Relaxed structures from a DFT study of the fcc Cu(111) / D022 Al3V(112) junction

They can include metastable forms and reference structures, such as a clean host or a free molecule. Learned potentials proposed many of the starting structures, and made any amorphous part.

The stack (Al60Cu95V20), relaxed in r2SCAN under constraints:
175
Lattice="11.0784 0 0 -5.2737 9.4308 0 0 0 33" pbc="T T F"
Cu 9.585 0.373 6.5
Cu 5.226 0.869 6.5
Cu 0.867 1.365 6.5
Cu 7.586 1.862 6.5
Cu 3.227 2.358 6.5
Cu -1.132 2.854 6.5
Cu 5.587 3.351 6.5
Cu 1.228 3.847 6.5
Cu 7.947 4.344 6.5
Cu 3.588 4.84 6.5
Cu -0.771 5.336 6.5
Cu 5.949 5.833 6.5
Cu 1.589 6.329 6.5
Cu -2.77 6.825 6.5
Cu 3.95 7.322 6.5
Cu -0.409 7.818 6.5
Cu 6.31 8.314 6.5
Cu 1.951 8.811 6.5
Cu -2.408 9.307 6.5
Cu 1.421 0 8.569
Cu 8.14 0.497 8.569
Cu 3.781 0.993 8.569
Cu -0.578 1.489 8.569
Cu 6.141 1.986 8.569
Cu 1.782 2.482 8.569
Cu 8.501 2.978 8.569
Cu 4.142 3.475 8.569
Cu -0.217 3.971 8.569
Cu 6.502 4.468 8.569
Cu 2.143 4.964 8.569
Cu -2.216 5.46 8.569
Cu 4.504 5.957 8.569
Cu 0.145 6.453 8.569
Cu 6.864 6.949 8.569
Cu 2.505 7.446 8.569
Cu -1.854 7.942 8.569
Cu 4.865 8.438 8.569
Cu 0.506 8.935 8.569
Cu -0.015 0.128 10.629
Cu 6.699 0.625 10.645
Cu 2.338 1.115 10.621
Cu 9.056 1.623 10.631
Cu 4.699 2.122 10.632
Cu 0.335 2.612 10.629
Cu 7.072 3.103 10.628
Cu 2.691 3.606 10.627
Cu -1.662 4.115 10.632
Cu 5.064 4.596 10.625
Cu 0.705 5.095 10.632
Cu 7.415 5.588 10.636
Cu 3.071 6.091 10.627
Cu -1.296 6.582 10.629
Cu 5.419 7.083 10.638
Cu 1.072 7.575 10.635
Cu -3.286 8.069 10.63
Cu 3.416 8.562 10.634
Cu -0.933 9.074 10.633
Cu 9.612 0.249 12.657
Cu 5.249 0.784 12.719
Cu 0.898 1.251 12.696
Cu 7.614 1.731 12.728
Cu 3.228 2.232 12.674
Cu -1.123 2.778 12.681
Cu 5.657 3.239 12.68
Cu 1.233 3.721 12.712
Cu 7.966 4.226 12.725
Cu 3.613 4.718 12.667
Cu -0.723 5.231 12.714
Cu 5.955 5.726 12.708
Cu 1.646 6.204 12.7
Cu -2.748 6.68 12.69
Cu 3.974 7.217 12.733
Cu -0.379 7.717 12.669
Cu 6.367 8.196 12.699
Cu 1.962 8.686 12.735
Cu -2.381 9.195 12.712
Cu 4.229 3.315 14.636
Cu -0.59 1.436 14.653
Cu 0.245 6.414 14.727
Cu -1.879 7.767 14.698
Cu 8.223 0.299 14.784
Cu 3.794 0.886 14.82
Cu 1.815 2.351 14.84
Cu 8.47 2.831 14.824
Cu 6.508 4.419 14.819
Cu 2.161 4.757 14.777
Cu -2.12 5.295 14.797
Cu 4.416 5.813 14.777
Cu 6.9 6.792 14.81
Cu 5.002 8.356 14.761
Cu 0.471 8.872 14.801
Cu -3.811 9.361 14.839
Cu 6.224 1.885 14.89
Cu -0.19 3.863 14.874
Cu 2.53 7.343 14.86
Al 5.184 1.067 16.935
Al 2.61 5.839 16.914
Al -4.33 8.147 16.903
Al 3.94 8.23 16.934
V -0.362 1.054 17.031
Al 2.407 1.119 16.956
Al 7.987 1.146 17
V 3.846 3.434 17.025
Al 6.679 3.44 17
Al -1.6 3.481 16.95
Al 1.179 3.469 16.965
Al -0.226 5.82 16.988
Al 5.443 5.774 16.953
Al -1.458 8.171 17.005
V -3.008 5.795 17.064
V 1.22 8.133 17.069
Al 1.191 0.388 19.187
V 3.958 0.399 19.197
Al 6.728 0.403 19.202
Al 9.494 0.395 19.212
Al -0.118 2.76 19.192
Al 2.636 2.754 19.208
Al 5.409 2.75 19.2
V 8.191 2.761 19.204
Al -1.447 5.112 19.215
V 1.329 5.117 19.188
Al 4.097 5.122 19.179
Al 6.86 5.108 19.23
Al -2.774 7.48 19.193
Al 0.003 7.464 19.236
Al 2.777 7.465 19.198
V 5.538 7.469 19.181
V 1.412 2.067 21.433
Al 4.178 2.074 21.438
Al 6.948 2.067 21.436
Al 9.728 2.065 21.436
Al 0.095 4.424 21.435
Al 2.87 4.422 21.431
V 5.631 4.424 21.436
Al 8.402 4.43 21.446
V -1.226 6.783 21.441
Al 1.547 6.788 21.442
Al 4.313 6.782 21.429
Al 7.088 6.78 21.439
Al -2.549 9.14 21.432
Al 0.231 9.139 21.443
V 2.997 9.142 21.436
Al 5.763 9.147 21.434
Al 0.183 1.381 23.674
Al 2.954 1.378 23.674
V 5.722 1.381 23.674
Al 8.49 1.384 23.674
V -1.136 3.739 23.674
Al 1.632 3.742 23.674
Al 4.403 3.739 23.674
Al 7.174 3.736 23.674
Al -2.454 6.097 23.674
Al 0.317 6.094 23.674
V 3.085 6.097 23.674
Al 5.853 6.099 23.674
V -3.773 8.454 23.674
Al -1.005 8.457 23.674
Al 1.766 8.454 23.674
Al 4.538 8.452 23.674
Al 1.712 0.692 25.902
Al 4.483 0.689 25.902
Al 7.254 0.687 25.902
V 10.022 0.689 25.902
Al 0.397 3.044 25.902
V 3.165 3.047 25.902
Al 5.933 3.05 25.902
Al 8.704 3.047 25.902
Al -0.925 5.408 25.902
Al 1.846 5.405 25.902
Al 4.617 5.402 25.902
V 7.385 5.405 25.902
Al -2.24 7.76 25.902
V 0.528 7.762 25.902
Al 3.296 7.765 25.902
Al 6.067 7.762 25.902

The stack (Al60Cu95V20), relaxed in r2SCAN under constraints:
175
Lattice="11.0784 0 0 -5.2737 9.4308 0 0 0 33" pbc="T T F"
Cu 9.585 0.373 6.5
Cu 5.226 0.869 6.5
Cu 0.867 1.365 6.5
Cu 7.586 1.862 6.5
Cu 3.227 2.358 6.5
Cu -1.132 2.854 6.5
Cu 5.587 3.351 6.5
Cu 1.228 3.847 6.5
Cu 7.947 4.344 6.5
Cu 3.588 4.84 6.5
Cu -0.771 5.336 6.5
Cu 5.949 5.833 6.5
Cu 1.589 6.329 6.5
Cu -2.77 6.825 6.5
Cu 3.95 7.322 6.5
Cu -0.409 7.818 6.5
Cu 6.31 8.314 6.5
Cu 1.951 8.811 6.5
Cu -2.408 9.307 6.5
Cu 1.421 0 8.569
Cu 8.14 0.497 8.569
Cu 3.781 0.993 8.569
Cu -0.578 1.489 8.569
Cu 6.141 1.986 8.569
Cu 1.782 2.482 8.569
Cu 8.501 2.978 8.569
Cu 4.142 3.475 8.569
Cu -0.217 3.971 8.569
Cu 6.502 4.468 8.569
Cu 2.143 4.964 8.569
Cu -2.216 5.46 8.569
Cu 4.504 5.957 8.569
Cu 0.145 6.453 8.569
Cu 6.864 6.949 8.569
Cu 2.505 7.446 8.569
Cu -1.854 7.942 8.569
Cu 4.865 8.438 8.569
Cu 0.506 8.935 8.569
Cu -0.025 0.143 10.633
Cu 6.698 0.625 10.624
Cu 2.346 1.123 10.631
Cu 9.05 1.617 10.633
Cu 4.704 2.124 10.63
Cu 0.344 2.612 10.627
Cu 7.056 3.111 10.638
Cu 2.706 3.605 10.638
Cu -1.647 4.098 10.626
Cu 5.054 4.593 10.636
Cu 0.703 5.102 10.634
Cu 7.429 5.587 10.63
Cu 3.065 6.084 10.644
Cu -1.302 6.575 10.622
Cu 5.423 7.084 10.633
Cu 1.064 7.578 10.63
Cu -3.301 8.072 10.634
Cu 3.435 8.561 10.625
Cu -0.944 9.067 10.626
Cu 9.596 0.252 12.715
Cu 5.245 0.761 12.666
Cu 0.924 1.261 12.704
Cu 7.59 1.747 12.709
Cu 3.272 2.237 12.713
Cu -1.107 2.709 12.677
Cu 5.615 3.246 12.735
Cu 1.251 3.75 12.68
Cu 8.011 4.219 12.693
Cu 3.6 4.708 12.731
Cu -0.747 5.23 12.711
Cu 5.983 5.713 12.661
Cu 1.621 6.235 12.718
Cu -2.748 6.712 12.709
Cu 3.982 7.192 12.728
Cu -0.405 7.691 12.662
Cu 6.321 8.242 12.693
Cu 2.015 8.696 12.676
Cu -2.398 9.18 12.716
Cu 0.57 8.799 14.615
Cu -0.474 1.315 14.749
Cu 1.846 2.457 14.749
Cu -0.283 3.813 14.704
Cu 6.654 4.391 14.743
Cu 6.833 6.91 14.693
Cu 8.141 0.421 14.83
Cu 3.786 0.801 14.785
Cu 6.078 1.847 14.804
Cu 8.539 2.791 14.794
Cu 2.128 4.882 14.821
Cu -2.184 5.398 14.836
Cu 4.576 5.746 14.76
Cu 0.192 6.355 14.804
Cu -1.799 7.797 14.831
Cu 4.831 8.302 14.835
Cu 4.18 3.347 14.862
Cu 2.581 7.348 14.875
Cu -3.798 9.332 14.892
Al 7.208 1.716 16.95
Al 4.398 1.778 16.928
Al 8.537 4.09 16.895
Al 5.712 4.159 16.941
Al 1.665 6.421 16.928
Al -1.111 6.491 16.945
Al 1.571 1.732 17.003
Al 0.339 4.077 16.988
V 7.215 6.413 17.039
Al 4.485 6.507 17.01
Al -2.338 8.842 16.973
V 0.347 8.79 17.022
Al 3.169 8.811 16.989
Al 5.961 8.827 16.95
V 9.842 1.727 17.05
V 2.99 4.069 17.076
Al 0.324 1.042 19.213
V 3.105 1.048 19.195
Al 8.631 1.041 19.221
Al 5.873 1.051 19.181
Al -0.999 3.412 19.185
Al 1.775 3.393 19.24
Al 4.549 3.397 19.204
V 7.312 3.401 19.178
Al -2.311 5.749 19.186
V 0.454 5.757 19.193
Al 3.222 5.764 19.203
Al 5.992 5.756 19.217
Al -3.621 8.121 19.195
Al -0.865 8.114 19.206
Al 1.909 8.11 19.194
V 4.686 8.123 19.204
Al 1.867 0.354 21.436
Al 4.643 0.352 21.431
V 7.403 0.355 21.434
Al 10.172 0.361 21.444
V 0.546 2.713 21.44
Al 3.32 2.718 21.444
Al 6.087 2.713 21.43
Al 8.861 2.711 21.435
Al -0.776 5.07 21.43
Al 2.002 5.069 21.443
V 4.769 5.072 21.437
Al 7.537 5.077 21.435
V -2.089 7.429 21.433
Al 0.676 7.435 21.436
Al 3.445 7.429 21.435
Al 6.225 7.426 21.438
Al -0.682 2.027 23.674
Al 2.089 2.024 23.674
V 4.857 2.027 23.674
Al 7.625 2.03 23.674
V -2.001 4.385 23.674
Al 0.767 4.388 23.674
Al 3.539 4.385 23.674
Al 6.31 4.382 23.674
Al -3.319 6.742 23.674
Al -0.548 6.74 23.674
V 2.22 6.742 23.674
Al 4.988 6.745 23.674
V -4.637 9.1 23.674
Al -1.869 9.103 23.674
Al 0.902 9.1 23.674
Al 3.673 9.097 23.674
Al 0.847 1.338 25.902
Al 3.618 1.335 25.902
Al 6.39 1.332 25.902
V 9.158 1.335 25.902
Al -0.468 3.69 25.902
V 2.3 3.693 25.902
Al 5.068 3.696 25.902
Al 7.839 3.693 25.902
Al 3.753 6.048 25.902
Al -1.79 6.053 25.902
Al 0.982 6.051 25.902
V 6.521 6.051 25.902
Al -3.105 8.405 25.902
V -0.337 8.408 25.902
Al 2.431 8.411 25.902
Al 5.202 8.408 25.902

The stack (Al60Cu95V20), relaxed in r2SCAN under constraints:
175
Lattice="11.0784 0 0 -5.2737 9.4308 0 0 0 33" pbc="T T F"
Cu 9.585 0.373 6.5
Cu 5.226 0.869 6.5
Cu 0.867 1.365 6.5
Cu 7.586 1.862 6.5
Cu 3.227 2.358 6.5
Cu -1.132 2.854 6.5
Cu 5.587 3.351 6.5
Cu 1.228 3.847 6.5
Cu 7.947 4.344 6.5
Cu 3.588 4.84 6.5
Cu -0.771 5.336 6.5
Cu 5.949 5.833 6.5
Cu 1.589 6.329 6.5
Cu -2.77 6.825 6.5
Cu 3.95 7.322 6.5
Cu -0.409 7.818 6.5
Cu 6.31 8.314 6.5
Cu 1.951 8.811 6.5
Cu -2.408 9.307 6.5
Cu 1.421 0 8.569
Cu 8.14 0.497 8.569
Cu 3.781 0.993 8.569
Cu -0.578 1.489 8.569
Cu 6.141 1.986 8.569
Cu 1.782 2.482 8.569
Cu 8.501 2.978 8.569
Cu 4.142 3.475 8.569
Cu -0.217 3.971 8.569
Cu 6.502 4.468 8.569
Cu 2.143 4.964 8.569
Cu -2.216 5.46 8.569
Cu 4.504 5.957 8.569
Cu 0.145 6.453 8.569
Cu 6.864 6.949 8.569
Cu 2.505 7.446 8.569
Cu -1.854 7.942 8.569
Cu 4.865 8.438 8.569
Cu 0.506 8.935 8.569
Cu -0.026 0.138 10.632
Cu 6.692 0.633 10.632
Cu 2.354 1.119 10.627
Cu 9.052 1.616 10.627
Cu 4.695 2.129 10.635
Cu 0.344 2.615 10.629
Cu 7.063 3.109 10.628
Cu 2.697 3.6 10.638
Cu -1.646 4.102 10.63
Cu 5.062 4.599 10.634
Cu 0.701 5.096 10.631
Cu 7.427 5.588 10.631
Cu 3.072 6.085 10.64
Cu -1.303 6.575 10.628
Cu 5.427 7.085 10.628
Cu 1.064 7.573 10.625
Cu -3.297 8.078 10.65
Cu 3.426 8.559 10.62
Cu -0.936 9.065 10.625
Cu 9.583 0.236 12.694
Cu 5.23 0.785 12.679
Cu 0.932 1.258 12.669
Cu 7.607 1.748 12.714
Cu 3.251 2.239 12.742
Cu -1.109 2.719 12.673
Cu 5.634 3.246 12.71
Cu 1.245 3.752 12.707
Cu 8.011 4.217 12.693
Cu 3.608 4.696 12.698
Cu -0.74 5.231 12.726
Cu 5.983 5.731 12.674
Cu 1.638 6.214 12.697
Cu -2.757 6.71 12.713
Cu 3.989 7.208 12.72
Cu -0.392 7.685 12.663
Cu 6.323 8.231 12.714
Cu 1.981 8.703 12.669
Cu -2.364 9.189 12.732
Cu 0.487 8.846 14.628
Cu -0.497 1.299 14.654
Cu -0.304 3.812 14.748
Cu 6.62 4.412 14.715
Cu 4.493 5.765 14.717
Cu 8.153 0.376 14.837
Cu 6.167 1.853 14.817
Cu 1.772 2.445 14.793
Cu 8.524 2.789 14.824
Cu 4.243 3.314 14.815
Cu 2.185 4.834 14.841
Cu -2.182 5.386 14.82
Cu 0.282 6.352 14.789
Cu 6.834 6.892 14.779
Cu 2.553 7.398 14.787
Cu -1.79 7.754 14.807
Cu -3.766 9.343 14.831
Cu 3.757 0.85 14.886
Cu 4.881 8.307 14.88
Al 4.743 1.645 16.942
Al 0.704 3.911 16.936
Al -2.109 3.996 16.899
Al 2.028 6.305 16.913
Al -0.802 6.366 16.946
Al -4.822 8.659 16.945
Al 1.925 1.564 17.004
Al 7.516 1.593 16.952
V -0.806 1.65 17.031
Al 6.082 3.972 16.993
Al 4.852 6.325 17.001
Al -2.038 8.701 16.995
V 0.791 8.704 17.023
Al 3.468 8.673 16.965
V 3.411 3.998 17.072
V -3.438 6.336 17.059
Al 0.419 2.312 19.212
Al 3.185 2.303 19.204
V 5.957 2.309 19.198
Al 8.724 2.32 19.187
V -0.9 4.668 19.179
Al 1.861 4.674 19.199
Al 4.635 4.673 19.237
Al 7.41 4.656 19.188
Al -2.221 7.029 19.225
Al 0.54 7.016 19.177
V 3.308 7.021 19.19
Al 6.087 7.026 19.215
V -3.551 9.377 19.204
Al -0.771 9.388 19.199
Al 2.004 9.386 19.207
Al 4.759 9.376 19.192
Al 0.186 0.643 21.436
Al 2.965 0.64 21.436
Al 5.736 0.634 21.438
V 8.502 0.64 21.433
Al -1.124 2.992 21.435
V 1.642 2.996 21.436
Al 4.409 3 21.443
Al 7.189 2.998 21.432
Al 3.092 5.35 21.443
Al -2.449 5.358 21.436
Al 0.325 5.356 21.429
V 5.865 5.355 21.441
Al -3.762 7.708 21.445
V -0.992 7.714 21.435
Al 1.769 7.717 21.43
Al 4.544 7.714 21.435
Al 1.424 1.324 23.674
V 4.192 1.327 23.674
Al 6.96 1.329 23.674
Al 9.731 1.327 23.674
Al 0.102 3.687 23.674
Al 2.874 3.684 23.674
Al 5.645 3.681 23.674
V 8.413 3.684 23.674
Al -1.213 6.039 23.674
V 1.555 6.042 23.674
Al 4.323 6.045 23.674
Al 7.094 6.042 23.674
Al -2.534 8.402 23.674
Al 0.237 8.4 23.674
Al 3.008 8.397 23.674
V 5.776 8.4 23.674
V -0.109 2.018 25.902
Al 2.659 2.021 25.902
Al 5.431 2.018 25.902
Al 8.202 2.016 25.902
Al -1.427 4.376 25.902
Al 1.344 4.373 25.902
V 4.112 4.376 25.902
Al 6.88 4.379 25.902
V -2.745 6.734 25.902
Al 0.023 6.737 25.902
Al 2.794 6.734 25.902
Al 5.565 6.731 25.902
Al -4.064 9.092 25.902
Al -1.293 9.089 25.902
V 1.475 9.092 25.902
Al 4.243 9.094 25.902

The stack (Al60Cu94V20), relaxed in r2SCAN under constraints:
174
Lattice="11.0784 0 0 -5.2737 9.4308 0 0 0 33" pbc="T T F"
Cu 9.585 0.373 6.5
Cu 5.226 0.869 6.5
Cu 0.867 1.365 6.5
Cu 7.586 1.862 6.5
Cu 3.227 2.358 6.5
Cu -1.132 2.854 6.5
Cu 5.587 3.351 6.5
Cu 1.228 3.847 6.5
Cu 7.947 4.344 6.5
Cu 3.588 4.84 6.5
Cu -0.771 5.336 6.5
Cu 5.949 5.833 6.5
Cu 1.589 6.329 6.5
Cu -2.77 6.825 6.5
Cu 3.95 7.322 6.5
Cu -0.409 7.818 6.5
Cu 6.31 8.314 6.5
Cu 1.951 8.811 6.5
Cu -2.408 9.307 6.5
Cu 1.421 0 8.569
Cu 8.14 0.497 8.569
Cu 3.781 0.993 8.569
Cu -0.578 1.489 8.569
Cu 6.141 1.986 8.569
Cu 1.782 2.482 8.569
Cu 8.501 2.978 8.569
Cu 4.142 3.475 8.569
Cu -0.217 3.971 8.569
Cu 6.502 4.468 8.569
Cu 2.143 4.964 8.569
Cu -2.216 5.46 8.569
Cu 4.504 5.957 8.569
Cu 0.145 6.453 8.569
Cu 6.864 6.949 8.569
Cu 2.505 7.446 8.569
Cu -1.854 7.942 8.569
Cu 4.865 8.438 8.569
Cu 0.506 8.935 8.569
Cu -0.014 0.133 10.647
Cu 6.711 0.625 10.629
Cu 2.328 1.122 10.628
Cu 9.068 1.63 10.632
Cu 4.707 2.121 10.618
Cu 0.347 2.618 10.643
Cu 7.065 3.097 10.619
Cu 2.704 3.62 10.625
Cu -1.653 4.105 10.63
Cu 5.063 4.603 10.624
Cu 0.717 5.098 10.623
Cu 7.419 5.592 10.627
Cu 3.059 6.105 10.627
Cu -1.302 6.587 10.63
Cu 5.429 7.087 10.639
Cu 1.053 7.581 10.636
Cu -3.294 8.077 10.638
Cu 3.427 8.571 10.639
Cu -0.946 9.076 10.633
Cu 3.249 2.243 12.639
Cu 9.614 0.262 12.691
Cu 5.288 0.768 12.673
Cu 0.873 1.256 12.734
Cu 7.638 1.74 12.723
Cu -1.093 2.763 12.724
Cu 5.633 3.252 12.68
Cu 1.278 3.738 12.717
Cu 7.964 4.212 12.664
Cu 3.615 4.779 12.676
Cu -0.703 5.232 12.669
Cu 5.977 5.729 12.705
Cu 1.615 6.225 12.715
Cu -2.757 6.717 12.69
Cu 4.009 7.23 12.722
Cu -0.412 7.736 12.7
Cu 6.329 8.208 12.739
Cu 1.983 8.676 12.698
Cu -2.404 9.211 12.731
Cu 4.126 3.396 14.628
Cu -2.14 5.289 14.634
Cu 3.941 0.918 14.715
Cu 8.148 0.275 14.755
Cu -0.645 1.352 14.803
Cu 6.232 1.988 14.792
Cu 1.849 2.281 14.799
Cu 8.568 2.873 14.823
Cu -0.076 3.907 14.84
Cu 6.554 4.396 14.817
Cu 2.169 4.852 14.825
Cu 4.573 5.866 14.822
Cu 0.122 6.439 14.768
Cu 6.852 6.845 14.797
Cu 2.599 7.275 14.773
Cu -1.958 7.827 14.797
Cu 0.56 8.83 14.794
Cu -3.906 9.344 14.836
Al 4.685 8.132 16.425
Al 5.793 0.9 16.878
Al 3.002 1.011 16.923
Al -1.053 3.298 16.927
Al 7.259 3.331 16.936
Al 3.259 5.721 16.898
Al 6.02 5.69 16.922
Al -3.613 8.035 16.904
Al -0.781 7.977 16.902
V 0.317 0.965 17.044
Al 8.69 0.97 16.966
V 4.524 3.285 17.002
Al 1.789 3.352 16.955
Al 0.482 5.649 16.976
V -2.354 5.669 17.003
V 1.863 8.033 17.01
Al 4.754 4.992 19.148
Al -2.104 7.346 19.148
Al 3.477 7.363 19.07
Al 10.153 0.238 19.156
Al 1.843 0.258 19.167
V 4.607 0.26 19.15
Al 7.38 0.268 19.15
Al 0.529 2.633 19.167
Al 3.29 2.622 19.174
Al 6.062 2.608 19.156
V 8.833 2.619 19.164
Al -0.793 4.98 19.169
V 1.992 4.992 19.157
Al 7.507 4.977 19.172
Al 0.667 7.336 19.184
V 6.213 7.337 19.152
Al -0.695 1.926 21.394
V 2.071 1.937 21.397
Al 4.835 1.941 21.397
Al 7.604 1.932 21.39
Al -2.02 4.297 21.4
Al 0.753 4.296 21.394
Al 3.527 4.292 21.394
V 6.289 4.293 21.392
Al -3.331 6.646 21.39
V -0.566 6.651 21.394
Al 2.218 6.666 21.373
Al 4.969 6.652 21.379
Al -4.657 9.009 21.397
Al -1.889 9.006 21.39
Al 0.889 9.004 21.396
V 3.657 9.01 21.387
Al 0.841 1.249 23.629
Al 3.612 1.246 23.629
V 6.38 1.249 23.629
Al 9.148 1.252 23.629
V -0.478 3.607 23.629
Al 2.29 3.61 23.629
Al 5.062 3.607 23.629
Al 7.833 3.604 23.629
Al -1.796 5.965 23.629
Al 0.975 5.962 23.629
V 3.743 5.965 23.629
Al 6.511 5.968 23.629
V -3.114 8.322 23.629
Al -0.346 8.325 23.629
Al 2.425 8.322 23.629
Al 5.196 8.32 23.629
Al 2.37 0.56 25.858
Al 5.141 0.557 25.858
Al 7.913 0.555 25.858
V 10.681 0.557 25.858
Al 1.055 2.912 25.858
V 3.823 2.915 25.858
Al 6.591 2.918 25.858
Al 9.362 2.915 25.858
Al -0.267 5.276 25.858
Al 2.505 5.273 25.858
Al 5.276 5.27 25.858
V 8.044 5.273 25.858
Al -1.582 7.628 25.858
V 1.186 7.631 25.858
Al 3.954 7.633 25.858
Al 6.725 7.631 25.858

The stack (Al60Cu94V20), relaxed in r2SCAN under constraints:
174
Lattice="11.0784 0 0 -5.2737 9.4308 0 0 0 33" pbc="T T F"
Cu 9.585 0.373 6.5
Cu 5.226 0.869 6.5
Cu 0.867 1.365 6.5
Cu 7.586 1.862 6.5
Cu 3.227 2.358 6.5
Cu -1.132 2.854 6.5
Cu 5.587 3.351 6.5
Cu 1.228 3.847 6.5
Cu 7.947 4.344 6.5
Cu 3.588 4.84 6.5
Cu -0.771 5.336 6.5
Cu 5.949 5.833 6.5
Cu 1.589 6.329 6.5
Cu -2.77 6.825 6.5
Cu 3.95 7.322 6.5
Cu -0.409 7.818 6.5
Cu 6.31 8.314 6.5
Cu 1.951 8.811 6.5
Cu -2.408 9.307 6.5
Cu 1.421 0 8.569
Cu 8.14 0.497 8.569
Cu 3.781 0.993 8.569
Cu -0.578 1.489 8.569
Cu 6.141 1.986 8.569
Cu 1.782 2.482 8.569
Cu 8.501 2.978 8.569
Cu 4.142 3.475 8.569
Cu -0.217 3.971 8.569
Cu 6.502 4.468 8.569
Cu 2.143 4.964 8.569
Cu -2.216 5.46 8.569
Cu 4.504 5.957 8.569
Cu 0.145 6.453 8.569
Cu 6.864 6.949 8.569
Cu 2.505 7.446 8.569
Cu -1.854 7.942 8.569
Cu 4.865 8.438 8.569
Cu 0.506 8.935 8.569
Cu -0.013 0.13 10.637
Cu 6.704 0.626 10.618
Cu 2.343 1.126 10.63
Cu 9.066 1.612 10.632
Cu 4.719 2.122 10.621
Cu 0.339 2.603 10.63
Cu 7.065 3.116 10.628
Cu 2.712 3.606 10.624
Cu -1.652 4.093 10.636
Cu 5.065 4.603 10.637
Cu 0.697 5.1 10.629
Cu 3.055 6.087 10.629
Cu -1.306 6.574 10.639
Cu 5.422 7.081 10.639
Cu 1.052 7.586 10.628
Cu -3.298 8.064 10.643
Cu 3.434 8.564 10.621
Cu -0.944 9.066 10.624
Cu 7.424 5.596 10.65
Cu 1.263 3.729 12.649
Cu 9.633 0.236 12.713
Cu 5.262 0.731 12.66
Cu 0.91 1.246 12.723
Cu 7.611 1.762 12.674
Cu 3.305 2.236 12.674
Cu -1.112 2.705 12.709
Cu 5.629 3.266 12.712
Cu 7.991 4.243 12.703
Cu 3.608 4.73 12.704
Cu -0.75 5.209 12.717
Cu 5.984 5.743 12.721
Cu 1.596 6.255 12.689
Cu 3.971 7.19 12.705
Cu -0.415 7.694 12.696
Cu 6.341 8.187 12.71
Cu 2.019 8.703 12.677
Cu -2.403 9.185 12.701
Cu -2.764 6.711 12.771
Cu 8.196 0.487 14.747
Cu 6.061 1.838 14.704
Cu 1.948 2.411 14.704
Cu -0.164 3.74 14.725
Cu 2.089 4.928 14.706
Cu 0.631 8.753 14.692
Cu 3.826 0.79 14.759
Cu -0.505 1.322 14.829
Cu 8.503 2.897 14.801
Cu 4.181 3.419 14.808
Cu 6.608 4.457 14.769
Cu -2.16 5.402 14.835
Cu 4.563 5.79 14.789
Cu 0.113 6.324 14.812
Cu -1.847 7.854 14.811
Cu 4.921 8.208 14.767
Cu -3.888 9.233 14.795
Cu 2.6 7.359 14.862
Al 6.841 2.028 16.943
Al 1.121 2.12 16.922
Al 3.964 2.062 16.855
Al 8.138 4.384 16.872
Al 5.362 4.465 16.881
Al -1.431 6.785 16.929
Al 1.353 6.781 16.905
Al 4.14 6.82 16.921
V 6.847 6.761 16.859
Al -2.662 9.126 16.894
Al 5.606 9.177 16.877
V 9.475 2.042 17.04
V 2.624 4.374 17.014
Al -0.096 4.469 16.978
V -0.017 9.13 17.01
Al 2.794 9.12 16.98
V 2.719 1.365 19.129
Al 5.489 1.378 19.14
Al 4.18 3.72 19.14
V 6.938 3.724 19.141
Al -2.69 6.076 19.126
Al 2.869 6.089 19.147
Al 5.634 6.088 19.119
Al -3.995 8.443 19.114
V 4.318 8.445 19.149
Al -0.047 1.362 19.164
Al 8.261 1.36 19.199
Al -1.375 3.732 19.157
Al 1.4 3.723 19.181
V 0.087 6.091 19.156
Al -1.238 8.438 19.168
Al 1.533 8.438 19.171
Al 1.494 0.677 21.38
Al 4.266 0.676 21.385
V 7.029 0.678 21.393
Al 9.804 0.683 21.399
V 0.175 3.039 21.392
Al 2.945 3.043 21.387
Al 5.709 3.037 21.381
Al 8.486 3.035 21.396
Al -1.151 5.395 21.384
Al 1.633 5.394 21.39
V 4.4 5.398 21.374
Al 7.159 5.402 21.376
Al 5.854 7.747 21.372
V -2.467 7.751 21.375
Al 0.302 7.757 21.395
Al 3.078 7.75 21.387
Al 1.715 2.348 23.623
Al -1.056 2.35 23.623
V 4.483 2.35 23.623
Al 7.251 2.353 23.623
V -2.375 4.708 23.623
Al 0.393 4.711 23.623
Al 3.165 4.708 23.623
Al 5.936 4.705 23.623
Al -3.693 7.066 23.623
Al -0.922 7.063 23.623
V 1.846 7.066 23.623
Al 4.614 7.069 23.623
V -5.011 9.424 23.623
Al -2.243 9.426 23.623
Al 0.528 9.424 23.623
Al 3.299 9.421 23.623
Al 0.473 1.661 25.851
Al 3.245 1.659 25.851
Al 6.016 1.656 25.851
V 8.784 1.659 25.851
Al -0.842 4.013 25.851
V 1.926 4.016 25.851
Al 4.694 4.019 25.851
Al 7.465 4.016 25.851
Al -2.164 6.377 25.851
Al 0.608 6.374 25.851
Al 3.379 6.371 25.851
V 6.147 6.374 25.851
Al -3.479 8.729 25.851
V -0.711 8.732 25.851
Al 2.057 8.734 25.851
Al 4.828 8.732 25.851
